Relaxed crystal structures

La6RuSi3 (Immm), relaxed in r2SCAN:
{"group": "Immm", "cell": {"a": 11.449, "b": 10.665, "c": 9.103}, "sites": [["La", "8n", 0.242, 0.2256, 0], ["La", "8m", 0.3277, 0, 0.2549], ["La", "8l", 0, 0.1654, 0.2445], ["Ru", "4e", 0.1389, 0, 0], ["Si", "4f", 0.3915, 0.5, 0], ["Si", "4g", 0, 0.3881, 0], ["Si", "4h", 0, 0.3881, 0.5]]}

La4Mg2RuSi3 (Immm), no spin, relaxed in r2SCAN:
{"group": "Immm", "cell": {"a": 10.653, "b": 10.676, "c": 8.874}, "sites": [["Mg", "8n", 0.2522, 0.2496, 0], ["La", "8m", 0.3142, 0, 0.2407], ["La", "8l", 0, 0.1774, 0.2384], ["Ru", "4e", 0.1153, 0, 0], ["Si", "4f", 0.3884, 0.5, 0], ["Si", "4g", 0, 0.3902, 0], ["Si", "4h", 0, 0.3857, 0.5]]}

Zr6RuSi2 (I4/m), relaxed in r2SCAN:
{"group": "I4/m", "cell": {"a": 6.581, "c": 16.319}, "sites": [["Zr", "8h", 0.1606, 0.6673, 0], ["Zr", "16i", 0.6631, 0.1578, 0.1678], ["Ru", "4e", 0, 0, 0.0852], ["Si", "4e", 0, 0, 0.2505], ["Si", "4e", 0, 0, 0.4169]]}

La2Mn3RuSi4 (C2/m), relaxed in r2SCAN:
{"group": "C2/m", "cell": {"a": 11.729, "b": 11.775, "c": 6.037, "beta": 119.33}, "sites": [["La", "2c", 0, 0, 0.5], ["La", "2d", 0, 0.5, 0.5], ["La", "4f", 0.25, 0.25, 0.5], ["Ru", "4g", 0, 0.1296, 0], ["Mn", "4g", 0, 0.3751, 0], ["Mn", "8j", 0.2495, 0.1244, 0.0005], ["Si", "4i", 0.1764, 0, 0.2402], ["Si", "4i", 0.693, 0, 0.2708], ["Si", "8j", 0.442, 0.2519, 0.2591]]}

Lu2Mn3RuSi4 (C2/m), relaxed in r2SCAN:
{"group": "C2/m", "cell": {"a": 11.083, "b": 11.178, "c": 5.867, "beta": 118.43}, "sites": [["Lu", "2c", 0, 0, 0.5], ["Lu", "2d", 0, 0.5, 0.5], ["Lu", "4f", 0.25, 0.25, 0.5], ["Ru", "4g", 0, 0.1317, 0], ["Mn", "4g", 0, 0.3781, 0], ["Mn", "8j", 0.2508, 0.1245, -0.0011], ["Si", "4i", 0.1825, 0, 0.2551], ["Si", "4i", 0.6969, 0, 0.2853], ["Si", "8j", 0.4442, 0.25, 0.2719]]}

La4Sc2RuSi3 (Immm), no spin, relaxed in r2SCAN:
{"group": "Immm", "cell": {"a": 10.709, "b": 10.387, "c": 9.049}, "sites": [["Sc", "8n", 0.2526, 0.2411, 0], ["La", "8m", 0.3188, 0, 0.2455], ["La", "8l", 0, 0.1704, 0.2384], ["Ru", "4e", 0.1336, 0, 0], ["Si", "4f", 0.3854, 0.5, 0], ["Si", "4g", 0, 0.3846, 0], ["Si", "4h", 0, 0.3811, 0.5]]}

Y4Mg2RuSi3 (Immm), no spin, relaxed in r2SCAN:
{"group": "Immm", "cell": {"a": 10.171, "b": 10.253, "c": 8.404}, "sites": [["Mg", "8n", 0.2492, 0.2482, 0], ["Y", "8m", 0.3179, 0, 0.2432], ["Y", "8l", 0, 0.1771, 0.2421], ["Ru", "4e", 0.1176, 0, 0], ["Si", "4f", 0.3832, 0.5, 0], ["Si", "4g", 0, 0.3854, 0], ["Si", "4h", 0, 0.3822, 0.5]]}
